Relaxed surfaces of VTaO4 (Cmmm)

Miller indices refer to the conventional cell with roughly a = 6.6 Å, b = 6.6 Å, c = 3.0 Å. A slab's termination, or an adsorbate's site, needn't be the most stable one. Unless it was free, the lattice is the bulk crystal's, which may come from another functional.

A (100) slab (24 O, 6 Ta and 6 V atoms), relaxed in RPBE:
36
Lattice="3.049 0 0 0 13.3287 0 0 0 24.3605" pbc="T T F"
O 0 0.006 7.49
O 0 6.671 7.49
O 1.524 2.057 8.663
O 1.524 4.62 8.666
Ta 1.524 6.653 8.685
O 1.524 8.722 8.663
O 1.524 11.284 8.666
Ta 1.524 13.317 8.685
V 0 3.317 8.892
V 0 9.982 8.892
O 0 0.005 10.098
O 0 6.669 10.098
O 0 3.331 10.838
O 0 9.995 10.838
V 0 0 12.18
O 1.524 1.341 12.187
Ta 1.524 3.332 12.18
O 1.524 5.323 12.174
V 0 6.664 12.18
O 1.524 8.005 12.187
Ta 1.524 9.997 12.18
O 1.524 11.988 12.174
O 0 3.334 13.522
O 0 9.998 13.522
O 0 6.66 14.263
O 0 13.324 14.263
V 0 3.347 15.468
V 0 10.011 15.468
Ta 1.524 0.011 15.675
O 1.524 2.045 15.694
O 1.524 4.607 15.698
Ta 1.524 6.676 15.675
O 1.524 8.709 15.694
O 1.524 11.271 15.698
O 0 6.658 16.871
O 0 13.322 16.871

A (100) slab with H added as an adsorbate (1 H, 48 O, 12 Ta and 12 V atoms, net moment 0.6 μB), relaxed in RPBE with the first 44 atoms held:
73
Lattice="6.0979 0 0 0 13.3287 0 0 0 24.3605" pbc="T T F"
O 0 0.006 6.24
O 3.049 0.006 6.24
O 0 6.671 6.24
O 3.049 6.671 6.24
O 1.524 2.057 7.413
O 4.573 2.057 7.413
O 1.524 4.62 7.416
O 4.573 4.62 7.416
Ta 1.524 6.653 7.435
Ta 4.573 6.653 7.435
O 1.524 8.722 7.413
O 4.573 8.722 7.413
O 1.524 11.284 7.416
O 4.573 11.284 7.416
Ta 1.524 13.317 7.435
Ta 4.573 13.317 7.435
V 0 3.317 7.642
V 3.049 3.317 7.642
V 0 9.982 7.642
V 3.049 9.982 7.642
O 0 0.005 8.848
O 3.049 0.005 8.848
O 0 6.669 8.848
O 3.049 6.669 8.848
O 0 3.331 9.588
O 3.049 3.331 9.588
O 0 9.995 9.588
O 3.049 9.995 9.588
V 0 0 10.93
V 3.049 0 10.93
O 1.524 1.341 10.937
O 4.573 1.341 10.937
Ta 1.524 3.332 10.93
Ta 4.573 3.332 10.93
O 1.524 5.323 10.924
O 4.573 5.323 10.924
V 0 6.664 10.93
V 3.049 6.664 10.93
O 1.524 8.005 10.937
O 4.573 8.005 10.937
Ta 1.524 9.997 10.93
Ta 4.573 9.997 10.93
O 1.524 11.988 10.924
O 4.573 11.988 10.924
O 0 9.999 12.17
O 3.049 10 12.241
O 0 3.335 12.271
O 3.049 3.336 12.27
O 0 0.005 13.001
O 0 6.655 13.001
O 3.049 6.669 13.006
O 3.049 13.314 13.005
V 0 3.341 14.218
V 3.049 3.341 14.217
V 3.049 10.004 14.226
Ta 1.522 0.007 14.417
Ta 4.576 0.007 14.417
O 1.53 2.047 14.433
O 4.568 2.047 14.433
O 1.528 4.613 14.445
O 4.57 4.613 14.445
Ta 1.523 6.67 14.418
Ta 4.575 6.67 14.418
O 1.498 8.719 14.43
O 4.6 8.719 14.43
O 1.493 11.27 14.438
O 4.605 11.27 14.438
V 0 10.001 14.557
O 0 0.018 15.609
O 0 6.649 15.609
O 3.049 6.678 15.608
O 3.049 13.315 15.607
H 0 9.985 16.189

A (100) slab (48 O, 12 Ta and 12 V atoms), relaxed in RPBE with the first 44 atoms held:
72
Lattice="6.0979 0 0 0 13.3287 0 0 0 24.3605" pbc="T T F"
O 0 0.006 6.24
O 3.049 0.006 6.24
O 0 6.671 6.24
O 3.049 6.671 6.24
O 1.524 2.057 7.413
O 4.573 2.057 7.413
O 1.524 4.62 7.416
O 4.573 4.62 7.416
Ta 1.524 6.653 7.435
Ta 4.573 6.653 7.435
O 1.524 8.722 7.413
O 4.573 8.722 7.413
O 1.524 11.284 7.416
O 4.573 11.284 7.416
Ta 1.524 13.317 7.435
Ta 4.573 13.317 7.435
V 0 3.317 7.642
V 3.049 3.317 7.642
V 0 9.982 7.642
V 3.049 9.982 7.642
O 0 0.005 8.848
O 3.049 0.005 8.848
O 0 6.669 8.848
O 3.049 6.669 8.848
O 0 3.331 9.588
O 3.049 3.331 9.588
O 0 9.995 9.588
O 3.049 9.995 9.588
V 0 0 10.93
V 3.049 0 10.93
O 1.524 1.341 10.937
O 4.573 1.341 10.937
Ta 1.524 3.332 10.93
Ta 4.573 3.332 10.93
O 1.524 5.323 10.924
O 4.573 5.323 10.924
V 0 6.664 10.93
V 3.049 6.664 10.93
O 1.524 8.005 10.937
O 4.573 8.005 10.937
Ta 1.524 9.997 10.93
Ta 4.573 9.997 10.93
O 1.524 11.988 10.924
O 4.573 11.988 10.924
O 0 3.334 12.271
O 3.049 3.334 12.271
O 0 9.999 12.271
O 3.049 9.999 12.271
O 0 6.659 13.012
O 3.049 6.658 13.012
O 0 13.323 13.012
O 3.049 13.323 13.012
V 0 3.345 14.218
V 3.049 3.345 14.217
V 0 10.009 14.219
V 3.049 10.009 14.219
Ta 1.525 0.009 14.425
Ta 4.573 0.009 14.425
O 1.525 2.044 14.443
O 4.573 2.044 14.443
O 1.524 4.607 14.448
O 4.574 4.607 14.448
Ta 1.524 6.674 14.425
Ta 4.573 6.674 14.425
O 1.525 8.708 14.443
O 4.573 8.708 14.443
O 1.524 11.272 14.448
O 4.574 11.272 14.448
O 0 6.658 15.62
O 3.049 6.657 15.62
O 0 13.323 15.62
O 3.049 13.323 15.62
